Relaxed point defects in Ca4Bi2O9 (P-3c1)

Each is one defect in a periodic cell, named by the atoms that it adds and removes. Nearby atoms may have rearranged, and its site needn't be the most stable one. Unless it was free, the lattice is the bulk crystal's, which may come from another functional.

O in place of one Ca atom (Bi12Ca23O55, charge +2, atomic moments summing to 1.7 μB), loosely relaxed in r2SCAN:
90
Lattice="8.6295 4.9822 0 0 9.9644 0 0 0 15.1212" pbc="T T T"
Ca 2.891 8.221 0.265
Ca 8.622 8.303 0.34
Ca 5.756 13.287 0.352
O 6.461 8.225 1.247
O 0.986 5.177 1.344
O 6.845 5.231 1.347
O 4.011 6.474 1.308
O 1.147 1.551 1.35
O 3.66 3.223 1.354
O 0.828 8.111 1.372
O 3.735 10.123 1.362
O 6.872 11.421 1.393
Bi 0.125 9.887 2.046
Bi 5.634 9.906 2.065
Bi 2.874 4.97 2.171
Ca 5.762 6.649 2.867
Ca 2.902 1.71 2.993
Ca 8.618 11.57 2.968
O 4.495 5.007 3.737
O 5.005 8.639 3.746
O 5.235 11.235 3.729
O 7.792 13.901 3.727
O 2.202 3.681 3.833
O 2.099 6.32 3.783
O 7.85 7.29 3.806
O 7.576 9.588 3.841
O 1.453 10.081 3.785
O 8.316 8.451 4.264
Ca 5.769 3.331 4.636
Ca 2.852 8.307 4.578
Bi 2.981 4.994 5.311
Bi 5.69 9.902 5.437
Bi 0.062 9.957 5.477
O 3.763 9.811 6.147
O 4.032 3.46 6.222
O 6.761 4.809 6.189
O 3.672 6.728 6.175
O 1.085 8.333 6.161
O 6.537 11.657 6.152
O 0.788 1.664 6.319
O 6.706 8.453 6.394
O 1.15 4.872 6.482
Ca 2.874 1.691 7.246
Ca 5.713 6.603 7.278
Ca 8.529 11.661 7.28
Ca 8.56 8.247 7.842
Ca 2.849 8.275 7.877
Ca 5.729 13.267 7.935
O 1.743 6.393 8.76
O 4.644 11.447 8.844
O 2.072 3.227 8.863
O 4.717 5.135 8.882
O 7.491 6.468 8.885
O 4.914 8.215 8.91
O 1.854 10.109 8.869
O 7.592 10.139 8.87
O 7.848 13.225 8.867
Bi 2.852 4.918 9.76
Bi 5.733 9.926 9.761
Bi 8.619 14.932 9.773
Ca 5.731 6.609 10.484
Ca 2.867 11.585 10.453
Ca 8.61 11.584 10.463
O 3.643 3.592 11.346
O 1.312 4.945 11.321
O 3.615 6.292 11.316
O 0.754 8.581 11.34
O 6.512 8.59 11.344
O 6.523 11.283 11.344
O 0.783 1.305 11.352
O 7.071 4.958 11.365
O 4.195 9.962 11.358
Ca 2.867 8.286 12.186
Ca 8.621 8.269 12.206
Ca 5.751 13.251 12.236
Bi 2.868 4.949 12.91
Bi 5.754 9.942 12.915
Bi 8.627 14.916 12.926
O 1.756 3.455 13.822
O 4.734 4.749 13.814
O 2.098 6.668 13.78
O 7.892 6.671 13.826
O 4.639 8.425 13.799
O 1.849 9.723 13.844
O 7.615 9.732 13.81
O 5.021 11.642 13.872
O 7.526 13.422 13.867
Ca 5.762 6.616 14.696
Ca 2.872 11.61 14.746
Ca 8.627 11.57 14.742

O in place of one Ca atom (Bi12Ca23O55, charge -2), loosely relaxed in r2SCAN:
90
Lattice="8.6295 4.9822 0 0 9.9644 0 0 0 15.1212" pbc="T T T"
Ca 5.728 3.329 0.33
Ca 2.863 8.315 0.334
Ca 8.608 8.338 0.395
O 1.055 5.216 1.232
O 1.062 1.5 1.278
O 3.634 3.261 1.303
O 6.729 5.193 1.257
O 4.012 6.529 1.258
O 0.738 8.221 1.267
O 6.463 8.304 1.261
O 3.808 10.185 1.311
O 6.827 11.491 1.269
Bi 8.59 14.908 2.142
Bi 2.918 5.02 2.179
Bi 5.683 10.009 2.197
Ca 0.024 6.528 2.914
Ca 5.81 6.71 2.915
Ca 2.699 1.713 3.014
O 2.123 3.765 3.71
O 4.475 5.053 3.75
O 7.851 6.205 3.748
O 2.151 6.413 3.701
O 4.931 8.621 3.739
O 1.512 9.852 3.716
O 7.202 10.017 3.735
O 7.779 13.48 3.7
O 4.837 11.304 3.778
Ca 5.659 3.294 4.61
Ca 2.892 8.309 4.657
Bi 8.543 14.799 5.247
Bi 2.818 5.008 5.321
Bi 5.775 9.925 5.327
O 1.368 2.385 5.78
O 4 3.552 6.249
O 6.71 4.727 6.215
O 3.669 6.708 6.212
O 1.068 8.365 6.189
O 3.89 9.767 6.232
O 6.445 11.681 6.242
O 1.055 5.101 6.319
O 6.717 8.429 6.332
O 0.754 1.294 6.575
Ca 5.738 6.619 7.197
Ca 2.986 11.639 7.198
Ca 8.545 11.694 7.251
Ca 0.068 3.378 7.477
Ca 2.863 8.296 7.838
Ca 5.729 3.356 7.876
O 2.102 3.277 8.863
O 4.737 5.187 8.902
O 1.767 6.582 8.939
O 7.525 6.552 8.866
O 4.931 8.248 8.91
O 1.921 10.117 8.945
O 7.644 10.153 8.875
O 4.676 11.524 8.905
O 7.831 13.278 8.901
Bi 0.005 0.059 9.738
Bi 2.841 4.999 9.738
Bi 5.77 9.958 9.73
Ca 5.744 6.66 10.448
Ca 2.879 1.681 10.454
Ca 8.618 11.652 10.466
O 3.631 3.657 11.337
O 1.309 5.007 11.346
O 7.075 5.024 11.344
O 3.647 6.332 11.339
O 0.745 8.648 11.343
O 6.516 8.63 11.34
O 4.208 9.988 11.329
O 6.53 11.32 11.338
O 0.786 1.365 11.35
Ca 5.743 3.345 12.186
Ca 2.864 8.326 12.167
Ca 8.62 8.321 12.198
Bi 2.864 5.003 12.916
Bi 8.623 5.001 12.921
Bi 5.738 9.985 12.909
O 1.756 3.477 13.793
O 4.745 4.806 13.782
O 2.089 6.736 13.764
O 7.858 6.727 13.791
O 4.624 8.46 13.773
O 1.872 9.783 13.785
O 7.614 9.78 13.783
O 4.955 11.706 13.775
O 7.507 13.435 13.781
Ca 2.853 1.678 14.814
Ca 5.745 6.671 14.769
Ca 8.612 11.63 14.772

O in place of one Ca atom (Bi12Ca23O55, charge -4), loosely relaxed in r2SCAN:
90
Lattice="8.6295 4.9822 0 0 9.9644 0 0 0 15.1212" pbc="T T T"
Ca 2.83 8.353 0.23
Ca 5.729 3.365 0.348
Ca 8.598 8.322 0.387
O 1.051 5.219 1.182
O 3.985 6.574 1.242
O 0.745 8.237 1.198
O 6.814 11.481 1.221
O 1.029 1.486 1.322
O 3.62 3.274 1.292
O 6.714 5.244 1.268
O 6.449 8.329 1.253
O 3.795 10.19 1.306
Bi 2.909 5.044 2.142
Bi 5.668 10.037 2.19
Bi 8.562 14.859 2.233
Ca 0.022 6.561 2.854
Ca 5.838 6.725 2.917
Ca 2.649 1.722 3.095
O 7.767 13.446 3.579
O 2.093 3.806 3.666
O 4.475 5.063 3.732
O 2.141 6.42 3.692
O 4.937 8.645 3.74
O 1.526 9.809 3.7
O 7.217 10.028 3.713
O 7.821 6.177 3.81
O 4.868 11.356 3.784
Ca 5.824 3.396 4.615
Ca 2.885 8.309 4.644
Bi 2.83 5.004 5.284
Bi 5.8 9.946 5.314
Bi 0.204 0.257 5.513
O 1.365 1.978 5.518
O 1.093 8.412 6.138
O 4.037 3.564 6.206
O 6.871 4.864 6.235
O 3.64 6.703 6.21
O 3.92 9.777 6.23
O 6.491 11.7 6.227
O 1.082 4.939 6.326
O 6.74 8.429 6.315
Ca 2.984 1.724 7.1
Ca 5.707 6.655 7.236
Ca 8.612 11.671 7.166
Ca 0.103 3.188 7.469
O 0.84 0.803 7.633
Ca 5.788 3.375 7.851
Ca 2.828 8.361 7.863
O 2.116 3.233 8.824
O 7.646 10.136 8.828
O 4.726 5.171 8.883
O 1.758 6.535 8.854
O 4.902 8.273 8.918
O 4.682 11.538 8.873
O 7.854 13.263 8.85
O 7.363 6.627 8.955
Bi 0.081 0.114 9.54
O 2.156 9.607 9.63
Bi 2.828 4.979 9.696
Bi 5.784 9.973 9.718
Ca 8.613 11.664 10.4
Ca 2.881 1.67 10.454
Ca 5.707 6.665 10.493
O 0.742 1.381 11.276
O 3.634 3.676 11.321
O 1.286 4.976 11.287
O 7.018 5.05 11.337
O 3.568 6.363 11.285
O 6.51 8.649 11.334
O 6.56 11.335 11.329
O 4.258 10.066 11.354
O 0.546 8.54 11.471
Ca 2.757 8.442 11.935
Ca 5.753 3.353 12.188
Ca 8.604 8.31 12.172
Bi 2.836 5.038 12.879
Bi 8.553 5.004 12.861
Bi 5.735 10 12.914
O 2.058 6.769 13.703
O 4.603 8.455 13.718
O 1.847 9.85 13.701
O 1.749 3.493 13.765
O 4.708 4.841 13.764
O 7.842 6.753 13.771
O 7.617 9.784 13.775
O 4.939 11.718 13.79
O 7.43 13.495 13.846
Ca 8.594 11.675 14.725
Ca 2.818 1.69 14.831
Ca 5.736 6.683 14.762

O in place of one Ca atom (Bi12Ca23O55, charge +1, atomic moments summing to 0.9 μB), loosely relaxed in r2SCAN:
90
Lattice="8.6295 4.9822 0 0 9.9644 0 0 0 15.1212" pbc="T T T"
Ca 2.88 8.21 0.283
Ca 8.625 8.304 0.361
Ca 5.761 13.287 0.365
O 0.987 5.179 1.341
O 4.015 6.463 1.307
O 6.458 8.206 1.253
O 1.147 1.541 1.351
O 3.673 3.217 1.358
O 6.837 5.232 1.354
O 0.806 8.105 1.368
O 3.737 10.117 1.36
O 6.873 11.412 1.384
Bi 0.118 9.885 2.053
Bi 5.641 9.896 2.065
Bi 2.871 4.965 2.205
Ca 5.738 6.629 2.893
Ca 2.908 1.696 3.007
Ca 8.602 11.561 2.999
O 2.083 6.338 3.748
O 5.002 8.644 3.738
O 5.258 11.241 3.721
O 7.767 13.901 3.726
O 2.172 3.657 3.78
O 4.441 5.022 3.781
O 7.853 7.272 3.786
O 7.58 9.554 3.804
O 1.456 10.044 3.773
O 8.337 8.43 4.219
Ca 5.717 3.354 4.646
Ca 2.871 8.272 4.59
Bi 2.816 4.965 5.363
Bi 5.707 9.913 5.43
Bi 0.062 9.937 5.469
O 3.77 9.84 6.126
O 6.573 11.66 6.145
O 4.009 3.455 6.224
O 6.761 4.808 6.187
O 3.64 6.709 6.19
O 1.098 8.325 6.159
O 0.81 1.651 6.272
O 1.039 4.846 6.334
O 6.673 8.418 6.357
Ca 2.874 1.71 7.248
Ca 0.005 6.602 7.27
Ca 5.689 6.582 7.258
Ca 8.596 8.291 7.72
Ca 2.86 8.288 7.874
Ca 5.749 13.255 7.91
O 4.658 11.446 8.843
O 2.065 3.25 8.88
O 4.733 5.123 8.893
O 1.784 6.532 8.922
O 7.517 6.492 8.859
O 4.928 8.222 8.904
O 1.863 10.128 8.866
O 7.614 10.129 8.877
O 7.867 13.233 8.852
Bi 2.847 4.957 9.757
Bi 8.624 4.984 9.76
Bi 5.75 9.925 9.762
Ca 2.87 11.608 10.443
Ca 5.746 6.612 10.462
Ca 8.621 11.608 10.469
O 0.786 1.318 11.354
O 3.636 3.603 11.358
O 1.321 4.967 11.357
O 7.072 4.966 11.363
O 3.66 6.278 11.362
O 0.756 8.602 11.351
O 6.51 8.59 11.355
O 4.197 9.969 11.357
O 6.526 11.285 11.352
Ca 2.871 8.278 12.183
Ca 8.627 8.281 12.21
Ca 5.749 13.26 12.241
Bi 2.875 4.948 12.933
Bi 0.003 9.94 12.924
Bi 5.748 9.942 12.92
O 1.754 3.452 13.835
O 4.742 4.738 13.832
O 2.1 6.672 13.79
O 7.894 6.673 13.835
O 4.634 8.43 13.812
O 1.854 9.726 13.85
O 7.607 9.725 13.822
O 5.023 11.646 13.876
O 7.531 13.425 13.87
Ca 0 6.579 14.748
Ca 5.755 6.611 14.705
Ca 2.877 11.617 14.759

O in place of one Ca atom (Bi12Ca23O55, charge -1, atomic moments summing to 0.9 μB), loosely relaxed in r2SCAN:
90
Lattice="8.6295 4.9822 0 0 9.9644 0 0 0 15.1212" pbc="T T T"
Ca 5.734 3.319 0.328
Ca 2.874 8.312 0.329
Ca 8.612 8.339 0.391
O 1.065 5.213 1.243
O 1.072 1.493 1.26
O 3.644 3.264 1.308
O 6.728 5.193 1.257
O 4.01 6.53 1.28
O 0.751 8.217 1.269
O 6.465 8.289 1.27
O 3.822 10.177 1.312
O 6.835 11.476 1.279
Bi 8.595 14.907 2.105
Bi 2.922 5.018 2.189
Bi 5.693 9.993 2.208
Ca 2.736 1.688 2.941
Ca 0.012 6.519 2.898
Ca 5.806 6.704 2.911
O 2.152 3.731 3.719
O 7.867 6.22 3.744
O 2.119 6.394 3.744
O 1.501 9.857 3.727
O 7.747 13.477 3.669
O 4.465 5.07 3.785
O 4.937 8.606 3.768
O 7.215 9.987 3.751
O 4.847 11.287 3.785
Ca 5.634 3.279 4.606
Ca 2.897 8.313 4.665
Bi 8.494 14.768 5.181
Bi 2.809 5 5.329
Bi 5.791 9.919 5.342
O 1.335 2.354 5.637
O 6.713 4.763 6.199
O 1.048 8.446 6.209
O 3.887 9.798 6.248
O 6.473 11.691 6.238
O 3.988 3.535 6.261
O 1.02 4.907 6.322
O 3.599 6.712 6.252
O 6.75 8.44 6.371
O 0.759 1.43 6.471
Ca 5.702 6.631 7.186
Ca 8.582 11.659 7.221
Ca 3.016 11.671 7.273
Ca 8.597 8.397 7.75
Ca 5.762 3.353 7.877
Ca 2.862 8.322 7.869
O 7.535 6.542 8.822
O 2.077 3.277 8.873
O 4.745 5.183 8.888
O 1.759 6.564 8.908
O 4.936 8.262 8.912
O 1.901 10.174 8.893
O 7.63 10.179 8.895
O 4.675 11.551 8.925
O 7.86 13.266 8.87
Bi 0.005 0.045 9.733
Bi 2.853 5.004 9.737
Bi 5.751 9.975 9.753
Ca 5.75 6.659 10.445
Ca 2.867 1.691 10.486
Ca 8.623 11.66 10.473
O 0.764 1.375 11.328
O 3.635 3.665 11.33
O 1.314 5.007 11.334
O 7.078 5.008 11.318
O 3.652 6.335 11.328
O 6.514 8.634 11.338
O 0.772 8.659 11.321
O 4.205 9.998 11.338
O 6.532 11.317 11.345
Ca 5.743 3.345 12.185
Ca 2.877 8.322 12.175
Ca 8.62 8.329 12.208
Bi 2.867 5.003 12.919
Bi 8.626 5.002 12.913
Bi 5.746 9.986 12.929
O 1.76 3.473 13.785
O 4.748 4.806 13.776
O 2.093 6.737 13.757
O 7.857 6.722 13.785
O 4.631 8.455 13.773
O 1.877 9.788 13.773
O 7.623 9.78 13.788
O 4.961 11.71 13.774
O 7.516 13.433 13.771
Ca 2.865 1.678 14.792
Ca 5.744 6.666 14.763
Ca 8.622 11.629 14.766

O in place of one Ca atom (Bi12Ca23O55, charge -3, atomic moments summing to 0.9 μB), loosely relaxed in r2SCAN:
90
Lattice="8.6295 4.9822 0 0 9.9644 0 0 0 15.1212" pbc="T T T"
Ca 5.731 3.367 0.317
Ca 2.847 8.351 0.265
Ca 8.617 8.331 0.375
O 1.041 5.225 1.225
O 6.472 8.323 1.246
O 1.064 1.494 1.271
O 3.622 3.289 1.259
O 6.731 5.212 1.282
O 3.984 6.56 1.256
O 0.754 8.251 1.267
O 3.842 10.204 1.273
O 6.838 11.526 1.26
Bi 2.904 5.028 2.163
Bi 5.708 10.033 2.181
Bi 8.595 14.917 2.22
Ca 2.761 1.714 2.936
Ca 0.015 6.594 2.902
Ca 5.824 6.727 2.911
O 2.14 3.729 3.705
O 4.473 5.06 3.729
O 2.126 6.384 3.704
O 4.935 8.656 3.718
O 1.571 9.921 3.726
O 7.228 10.027 3.726
O 7.839 6.231 3.772
O 4.898 11.365 3.752
O 7.877 13.543 3.753
Ca 5.783 3.376 4.607
Ca 2.884 8.308 4.611
Bi 2.824 4.989 5.298
Bi 5.78 9.956 5.309
Bi 0.091 0.098 5.413
O 1.012 1.968 5.809
O 1.081 8.334 6.086
O 4.012 3.525 6.202
O 6.799 4.842 6.228
O 3.638 6.701 6.191
O 3.883 9.8 6.191
O 6.48 11.705 6.218
O 1.084 4.921 6.346
O 6.692 8.46 6.345
Ca 2.954 1.709 7.141
Ca 5.692 6.653 7.217
Ca 8.594 11.644 7.173
O 0.928 0.664 7.552
Ca 0.029 3.251 7.554
Ca 5.767 3.362 7.848
Ca 2.813 8.351 7.819
O 2.094 3.235 8.846
O 7.631 10.145 8.841
O 7.854 13.27 8.841
O 4.717 5.174 8.871
O 1.753 6.543 8.861
O 7.414 6.609 8.921
O 4.894 8.266 8.907
O 4.668 11.538 8.874
O 2.131 9.719 9.49
Bi 0.056 0.092 9.598
Bi 2.823 4.986 9.7
Bi 5.76 9.971 9.715
Ca 8.611 11.668 10.408
Ca 2.886 1.689 10.476
Ca 5.712 6.667 10.467
O 0.75 1.391 11.293
O 3.639 3.685 11.321
O 1.292 4.995 11.298
O 7.048 5.037 11.292
O 3.589 6.361 11.292
O 6.509 8.646 11.326
O 4.238 10.041 11.349
O 6.543 11.335 11.318
O 0.609 8.585 11.417
Ca 2.795 8.4 12.026
Ca 5.758 3.36 12.171
Ca 8.606 8.327 12.175
Bi 2.851 5.039 12.881
Bi 8.578 5.009 12.86
Bi 5.742 9.998 12.902
O 2.072 6.767 13.724
O 4.61 8.462 13.731
O 1.852 9.828 13.722
O 1.754 3.501 13.763
O 4.729 4.844 13.755
O 7.839 6.745 13.761
O 7.619 9.801 13.779
O 4.957 11.724 13.769
O 7.463 13.483 13.814
Ca 2.84 1.691 14.771
Ca 5.741 6.685 14.766
Ca 8.608 11.676 14.754

O in place of one Ca atom (Bi12Ca23O55, charge +3, atomic moments summing to 0.8 μB), loosely relaxed in r2SCAN:
90
Lattice="8.6295 4.9822 0 0 9.9644 0 0 0 15.1212" pbc="T T T"
Ca 5.744 3.323 0.345
Ca 2.888 8.212 0.254
Ca 8.621 8.307 0.334
O 0.978 5.18 1.343
O 4.011 6.482 1.318
O 6.459 8.243 1.268
O 1.121 1.544 1.353
O 3.643 3.231 1.352
O 6.835 5.227 1.354
O 0.828 8.091 1.367
O 3.711 10.11 1.37
O 6.859 11.421 1.396
Bi 0.117 9.862 2.031
Bi 5.611 9.922 2.058
Bi 2.866 4.977 2.184
Ca 5.76 6.643 2.86
Ca 2.857 1.736 2.985
Ca 8.614 11.546 2.957
O 4.472 5.017 3.743
O 5.173 11.263 3.713
O 7.794 13.894 3.725
O 2.143 3.695 3.832
O 2.08 6.334 3.773
O 5.05 8.642 3.791
O 1.447 10.087 3.779
O 7.807 7.39 3.904
O 7.539 9.652 4.041
Ca 2.856 8.294 4.533
O 8.161 8.476 4.527
Ca 5.75 3.356 4.614
Bi 2.942 4.99 5.311
Bi 5.611 9.974 5.421
Bi 0.086 9.93 5.47
O 3.687 6.729 6.147
O 3.703 9.839 6.122
O 4.031 3.475 6.222
O 6.794 4.743 6.183
O 1.123 8.318 6.151
O 6.51 11.663 6.166
O 0.745 1.652 6.345
O 1.184 4.873 6.543
O 6.551 8.505 6.601
Ca 2.851 1.714 7.247
Ca 5.716 6.457 7.232
Ca 8.544 11.655 7.254
Ca 2.866 8.275 7.813
Ca 8.587 8.238 7.902
Ca 5.744 13.242 7.934
O 1.777 6.374 8.723
O 5.109 8.282 8.655
O 4.657 11.44 8.832
O 2.085 3.197 8.894
O 4.734 5.128 8.871
O 7.501 6.434 8.867
O 1.882 10.084 8.865
O 7.652 10.163 8.872
O 7.867 13.206 8.863
Bi 2.878 4.895 9.758
Bi 0.012 9.933 9.762
Bi 5.803 9.985 9.751
Ca 0.013 6.615 10.475
Ca 5.772 6.59 10.462
Ca 2.88 11.567 10.47
O 0.788 1.299 11.341
O 3.661 3.596 11.349
O 1.336 4.943 11.309
O 3.625 6.304 11.269
O 0.764 8.584 11.341
O 6.532 8.596 11.282
O 4.23 9.896 11.281
O 6.539 11.291 11.349
O 7.083 4.952 11.355
Ca 0.007 3.283 12.198
Ca 2.865 8.276 12.192
Ca 5.764 13.259 12.242
Bi 2.876 4.946 12.916
Bi 0.002 9.939 12.929
Bi 5.759 9.93 12.91
O 1.759 3.454 13.812
O 4.743 4.758 13.807
O 2.099 6.665 13.765
O 7.884 6.68 13.811
O 4.648 8.414 13.78
O 1.856 9.727 13.835
O 7.616 9.724 13.793
O 5.005 11.623 13.851
O 7.527 13.428 13.873
Ca 5.765 6.614 14.701
Ca 2.862 11.613 14.75
Ca 8.626 11.566 14.731

O in place of one Bi atom (Bi11Ca24O55, charge +1, atomic moments summing to 1.7 μB), loosely relaxed in r2SCAN:
90
Lattice="8.6295 4.9822 0 0 9.9644 0 0 0 15.1212" pbc="T T T"
Ca 0.03 3.425 0.315
Ca 2.892 8.264 0.346
Ca 5.669 13.137 0.262
O 1.959 2.485 1.244
O 3.272 3.182 1.218
O 0.998 5.394 1.246
O 6.824 11.407 1.233
O 4.056 6.407 1.267
O 6.53 8.175 1.276
O 0.316 8.513 1.252
O 3.846 10.152 1.286
O 7.042 4.823 1.353
O 8.414 14.743 1.352
Bi 5.723 9.901 2.164
Bi 2.786 5.085 2.253
Ca 5.825 6.627 2.931
Ca 8.51 11.632 2.892
Ca 2.854 11.494 3.078
O 4.397 4.958 3.695
O 4.924 8.616 3.738
O 7.298 9.883 3.711
O 5.05 11.337 3.725
O 2.066 3.677 3.76
O 2.043 6.391 3.757
O 1.569 10.029 4.007
O 7.598 6.293 4.117
O 7.914 13.398 4.108
Ca 5.723 3.38 4.727
Ca 8.598 8.24 4.69
Ca 2.826 8.335 4.723
Bi 5.761 9.967 5.339
Bi 0.022 0.053 5.406
Bi 2.833 4.981 5.389
O 3.931 3.441 6.226
O 0.959 4.842 6.22
O 3.674 6.671 6.216
O 6.506 11.691 6.216
O 6.861 8.492 6.27
O 3.921 9.765 6.254
O 0.759 1.778 6.357
O 6.804 4.7 6.378
O 1.12 8.49 6.374
Ca 5.819 6.624 7.169
Ca 2.86 11.589 7.227
Ca 8.601 11.692 7.213
Ca 5.734 3.317 7.927
Ca 0.007 3.354 7.915
Ca 2.89 8.281 7.915
O 2.113 3.261 8.887
O 4.738 5.183 8.875
O 1.766 6.506 8.884
O 7.552 6.538 8.937
O 5.003 8.234 8.869
O 7.615 10.179 8.881
O 4.638 11.484 8.892
O 1.894 10.118 8.952
O 7.813 13.226 8.965
Bi 5.748 9.956 9.733
Bi 2.87 4.982 9.752
Bi 0 9.961 9.776
Ca 5.735 6.643 10.434
Ca 2.885 11.629 10.455
Ca 8.623 11.602 10.457
O 3.655 3.642 11.342
O 1.326 4.981 11.339
O 6.519 8.593 11.344
O 6.526 11.28 11.342
O 0.831 1.291 11.419
O 7.066 5.047 11.396
O 3.658 6.327 11.363
O 0.705 8.584 11.401
O 4.188 9.949 11.355
Ca 0.011 3.289 12.176
Ca 2.837 8.294 12.197
Ca 5.757 13.285 12.152
Bi 2.881 4.987 12.911
Bi 5.753 9.927 12.881
Bi 8.593 14.922 12.943
O 1.766 3.462 13.741
O 4.738 4.738 13.844
O 2.103 6.702 13.811
O 4.614 8.45 13.82
O 7.622 9.729 13.769
O 5.009 11.663 13.752
O 7.441 13.431 13.833
O 7.941 6.673 13.927
O 1.789 9.647 13.903
Ca 2.882 11.526 14.502
Ca 8.564 11.6 14.627
Ca 5.752 6.663 14.687

O in place of one Bi atom (Bi11Ca24O55, charge +3), loosely relaxed in r2SCAN:
90
Lattice="8.6295 4.9822 0 0 9.9644 0 0 0 15.1212" pbc="T T T"
Ca 5.668 13.151 0.231
Ca 0.037 3.434 0.301
Ca 2.914 8.262 0.332
O 1.99 2.515 1.209
O 3.292 3.203 1.197
O 1 5.392 1.264
O 4.077 6.414 1.268
O 6.534 8.161 1.265
O 0.321 8.48 1.339
O 3.852 10.159 1.279
O 6.843 11.438 1.251
O 7.051 4.731 1.547
O 8.273 14.407 2.048
Bi 5.738 9.899 2.126
Bi 2.798 5.101 2.247
Ca 5.81 6.644 2.924
Ca 8.516 11.599 2.946
Ca 2.923 11.549 3.029
O 4.417 4.97 3.702
O 4.919 8.627 3.726
O 7.302 9.841 3.702
O 5.087 11.334 3.699
O 2.101 3.677 3.753
O 2.048 6.379 3.775
O 7.968 13.495 4.004
O 7.649 6.316 4.131
O 1.633 10.17 4.126
Ca 0.026 3.294 4.705
Ca 5.752 3.35 4.672
Ca 2.845 8.304 4.694
Bi 5.769 9.962 5.3
Bi 0.013 0.017 5.441
Bi 2.87 4.98 5.38
O 3.967 3.431 6.2
O 1 4.81 6.235
O 3.671 6.693 6.214
O 6.857 8.471 6.24
O 3.898 9.782 6.206
O 6.52 11.676 6.189
O 6.77 4.721 6.332
O 1.119 8.465 6.343
O 0.713 1.74 6.391
Ca 5.79 6.645 7.201
Ca 2.857 11.608 7.217
Ca 8.606 11.646 7.214
Ca 5.707 3.301 7.921
Ca 0.001 3.357 7.949
Ca 2.878 8.281 7.928
O 4.998 8.247 8.835
O 4.616 11.467 8.849
O 2.116 3.26 8.868
O 4.727 5.186 8.854
O 1.752 6.503 8.863
O 7.536 6.529 8.914
O 1.866 10.13 8.916
O 7.596 10.186 8.851
O 7.813 13.249 8.913
Bi 2.86 4.986 9.74
Bi 5.734 9.964 9.724
Bi 8.616 4.988 9.788
Ca 2.878 1.669 10.446
Ca 5.717 6.651 10.431
Ca 8.614 11.608 10.445
O 3.645 3.653 11.322
O 1.318 4.983 11.322
O 3.64 6.331 11.343
O 6.517 8.608 11.319
O 4.185 9.948 11.329
O 6.509 11.291 11.308
O 0.828 1.289 11.417
O 7.059 5.062 11.387
O 0.692 8.592 11.383
Ca 5.748 3.331 12.133
Ca 0.003 3.291 12.175
Ca 2.824 8.299 12.191
Bi 2.872 4.994 12.905
Bi 5.753 9.945 12.869
Bi 8.58 4.96 12.952
O 1.763 3.46 13.726
O 5.01 11.674 13.733
O 4.734 4.751 13.825
O 2.106 6.703 13.812
O 4.601 8.481 13.799
O 7.615 9.739 13.762
O 7.429 13.434 13.823
O 7.935 6.667 13.944
O 1.76 9.626 13.926
Ca 2.881 11.517 14.465
Ca 5.727 6.698 14.628
Ca 8.567 11.609 14.635

O in place of one Bi atom (Bi11Ca24O55, charge -1, atomic moments summing to 1.7 μB), loosely relaxed in r2SCAN:
90
Lattice="8.6295 4.9822 0 0 9.9644 0 0 0 15.1212" pbc="T T T"
Ca 8.589 8.436 0.334
Ca 5.694 13.158 0.278
Ca 2.869 8.296 0.366
O 1.04 5.351 1.235
O 4.062 6.455 1.25
O 0.372 8.423 1.198
O 6.843 11.402 1.248
O 1.336 1.941 1.287
O 3.613 3.262 1.268
O 7.108 4.809 1.312
O 6.498 8.194 1.271
O 3.875 10.136 1.288
O 8.435 14.602 1.634
Bi 2.876 4.99 2.172
Bi 5.736 9.913 2.203
Ca 5.838 6.615 2.932
Ca 8.573 11.656 2.942
Ca 2.853 11.574 2.971
O 2.074 3.68 3.737
O 4.44 4.95 3.718
O 2.136 6.372 3.701
O 7.312 9.89 3.736
O 4.949 8.597 3.763
O 5.032 11.306 3.757
O 7.571 6.347 4.135
O 1.701 10.142 4.086
O 7.949 13.335 4.12
Ca 8.627 8.208 4.693
Ca 2.822 8.346 4.717
Ca 5.816 13.307 4.715
Bi 2.872 4.988 5.332
Bi 0.002 9.951 5.289
Bi 5.763 9.951 5.363
O 3.925 3.43 6.212
O 0.996 4.855 6.204
O 3.691 6.666 6.224
O 6.886 8.509 6.301
O 3.944 9.716 6.3
O 6.438 11.651 6.306
O 0.684 1.721 6.386
O 6.802 4.684 6.401
O 1.163 8.515 6.399
Ca 5.856 6.613 7.122
Ca 2.812 11.556 7.144
Ca 8.595 11.727 7.14
Ca 5.703 3.321 7.895
Ca 0.018 3.356 7.881
Ca 2.892 8.27 7.896
O 2.11 3.263 8.885
O 4.735 5.188 8.892
O 1.747 6.512 8.889
O 7.536 6.566 8.948
O 5.004 8.229 8.875
O 7.63 10.18 8.892
O 4.609 11.488 8.891
O 1.901 10.121 8.96
O 7.798 13.224 8.957
Bi 2.859 4.99 9.742
Bi 8.62 4.991 9.739
Bi 5.745 9.967 9.704
Ca 5.732 6.655 10.438
Ca 2.871 1.671 10.451
Ca 8.611 11.624 10.452
O 3.634 3.656 11.344
O 1.315 4.995 11.349
O 6.507 8.62 11.34
O 4.18 9.954 11.328
O 6.5 11.304 11.321
O 0.798 1.327 11.387
O 7.07 5.036 11.366
O 3.638 6.343 11.354
O 0.725 8.617 11.374
Ca 5.748 3.34 12.149
Ca 2.833 8.319 12.198
Ca 8.621 8.294 12.191
Bi 2.871 5.004 12.921
Bi 8.605 4.987 12.933
Bi 5.72 9.964 12.873
O 7.593 9.771 13.748
O 4.964 11.69 13.744
O 1.748 3.495 13.784
O 4.76 4.789 13.788
O 2.092 6.732 13.802
O 4.599 8.465 13.798
O 7.474 13.417 13.772
O 7.868 6.699 13.862
O 1.822 9.732 13.873
Ca 2.861 1.662 14.711
Ca 5.715 6.701 14.697
Ca 8.568 11.599 14.676
